Relaxed crystal structures

CoZrF6 (R-3m), relaxed in r2SCAN+U:
{"group": "R-3m", "cell": {"a": 5.749, "c": 13.853}, "sites": [["Co", "3a", 0, 0, 0], ["Zr", "3b", 0, 0, 0.5], ["F", "18h", 0.165, 0.835, 0.5838]]}

CoF3 (P1), relaxed in r2SCAN+U:
{"group": "P1", "cell": {"a": 7.311, "b": 7.541, "c": 8.256, "alpha": 116.87, "beta": 115.98, "gamma": 90.5}, "sites": [["Co", "1a", 0, 0, 0], ["Co", "1a", 0.0001, 0.2511, 0.5022], ["Co", "1a", 0.4961, 0.7501, 0.4996], ["Co", "1a", 0.4995, 0.2489, 0.4972], ["Co", "1a", 0.9933, 0.4994, 0.9986], ["Co", "1a", 0.9944, 0.7478, 0.4955], ["F", "1a", 0.0006, 0.7445, 0.0012], ["F", "1a", 0.0443, 0.9997, 0.5115], ["F", "1a", 0.072, 0.8988, 0.7937], ["F", "1a", 0.0793, 0.3946, 0.7901], ["F", "1a", 0.2727, 0.3226, 0.5634], ["F", "1a", 0.2816, 0.7429, 0.5725], ["F", "1a", 0.2914, 0.1042, 0.2068], ["F", "1a", 0.2919, 0.6109, 0.2209], ["F", "1a", 0.4628, 0.0136, 0.5102], ["F", "1a", 0.5322, 0.4856, 0.4856], ["F", "1a", 0.6992, 0.3957, 0.7902], ["F", "1a", 0.6987, 0.8893, 0.7809], ["F", "1a", 0.7099, 0.759, 0.4279], ["F", "1a", 0.721, 0.1735, 0.4253], ["F", "1a", 0.9028, 0.6002, 0.2034], ["F", "1a", 0.9169, 0.0995, 0.2001], ["F", "1a", 0.9516, 0.5012, 0.491], ["F", "1a", 0.9988, 0.2566, 0.0007]]}

Co2Sc3F15 (P2/m), relaxed in r2SCAN+U:
{"group": "P2/m", "cell": {"a": 7.65, "b": 3.964, "c": 10.506, "beta": 89.94}, "sites": [["Sc", "1a", 0, 0, 0], ["Sc", "2m", 0.7433, 0, 0.3196], ["Co", "2m", 0.2441, 0, 0.3159], ["F", "1b", 0, 0.5, 0], ["F", "2n", 0.7429, 0.5, 0.3182], ["F", "2n", 0.2432, 0.5, 0.316], ["F", "2m", 0.0035, 0, 0.3569], ["F", "2m", 0.4851, 0, 0.2788], ["F", "2m", 0.1792, 0, 0.1415], ["F", "2m", 0.8109, 0, 0.1341], ["F", "2m", 0.3042, 0, 0.4919]]}

Co2Sc3F15 (Pm), relaxed in r2SCAN+U:
{"group": "Pm", "cell": {"a": 7.715, "b": 3.963, "c": 10.378, "beta": 90.55}, "sites": [["Co", "1a", 0, 0, 0], ["Co", "1a", 0.2331, 0, 0.3126], ["Sc", "1a", 0.7323, 0, 0.3044], ["Sc", "1a", 0.747, 0, 0.684], ["Sc", "1a", 0.2465, 0, 0.6822], ["F", "1b", -0.0014, 0.5, -0.0001], ["F", "1b", 0.2322, 0.5, 0.3112], ["F", "1b", 0.729, 0.5, 0.3078], ["F", "1b", 0.7465, 0.5, 0.6859], ["F", "1b", 0.2503, 0.5, 0.6798], ["F", "1a", 0.9957, 0, 0.3487], ["F", "1a", 0.4695, 0, 0.2686], ["F", "1a", 0.9953, 0, 0.6327], ["F", "1a", 0.4978, 0, 0.7326], ["F", "1a", 0.1656, 0, 0.13], ["F", "1a", 0.8114, 0, 0.1234], ["F", "1a", 0.8292, 0, 0.871], ["F", "1a", 0.1734, 0, 0.8675], ["F", "1a", 0.2988, 0, 0.4905], ["F", "1a", 0.6875, 0, 0.4949]]}

Co2Sc3F15 (Amm2), relaxed in r2SCAN+U:
{"group": "Amm2", "cell": {"a": 3.961, "b": 15.009, "c": 10.449}, "sites": [["Sc", "2a", 0, 0, 0], ["Co", "4d", 0, 0.1238, 0.3145], ["Sc", "4d", 0, 0.1321, 0.6793], ["F", "2b", 0.5, 0, -0.0005], ["F", "4e", 0.5, 0.1237, 0.3152], ["F", "4e", 0.5, 0.1324, 0.6729], ["F", "2a", 0, 0, 0.3629], ["F", "2a", 0, 0, 0.6421], ["F", "4d", 0, 0.092, 0.1408], ["F", "4d", 0, 0.0939, 0.8643], ["F", "4d", 0, 0.1583, 0.4867], ["F", "4d", 0, 0.2436, 0.2491]]}

CoThF6 (R-3), relaxed in r2SCAN+U:
{"group": "R-3", "cell": {"a": 5.46, "c": 14.889}, "sites": [["Co", "3a", 0, 0, 0], ["Th", "3b", 0, 0, 0.5], ["F", "18f", 0.2921, 0.3127, 0.0796]]}

Co2Sc3F15 (Pm), relaxed in r2SCAN+U:
{"group": "Pm", "cell": {"a": 7.625, "b": 3.963, "c": 10.531, "beta": 90.73}, "sites": [["Co", "1a", 0, 0, 0], ["Co", "1a", 0.0047, 0, 0.6444], ["Sc", "1a", 0.2321, 0, 0.3225], ["Sc", "1a", 0.5007, 0, 0.0114], ["Sc", "1a", 0.5043, 0, 0.6377], ["F", "1a", 0.0563, 0, 0.1771], ["F", "1a", 0.0598, 0, 0.4654], ["F", "1a", 0.2431, 0, 0.6818], ["F", "1a", 0.2434, 0, 0.9619], ["F", "1a", 0.4259, 0, 0.1932], ["F", "1a", 0.4268, 0, 0.4559], ["F", "1a", 0.5525, 0, 0.8238], ["F", "1a", 0.7606, 0, 0.0472], ["F", "1a", 0.7663, 0, 0.6041], ["F", "1a", 0.9504, 0, 0.8245], ["F", "1b", 0.0004, 0.5, 0.001], ["F", "1b", 0.0045, 0.5, 0.6447], ["F", "1b", 0.2318, 0.5, 0.3222], ["F", "1b", 0.5011, 0.5, 0.0115], ["F", "1b", 0.505, 0.5, 0.6356]]}

Co3Hf2F15 (P2/m), relaxed in r2SCAN+U:
{"group": "P2/m", "cell": {"a": 7.871, "b": 4.013, "c": 10.473, "beta": 89.76}, "sites": [["Co", "1a", 0, 0, 0], ["Hf", "2m", 0.7409, 0, 0.3168], ["Co", "2m", 0.2407, 0, 0.3068], ["F", "1b", 0, 0.5, 0], ["F", "2n", 0.7391, 0.5, 0.313], ["F", "2n", 0.2401, 0.5, 0.3155], ["F", "2m", 0.9848, 0, 0.3592], ["F", "2m", 0.4997, 0, 0.2666], ["F", "2m", 0.1601, 0, 0.1238], ["F", "2m", 0.8139, 0, 0.1331], ["F", "2m", 0.3141, 0, 0.5002]]}
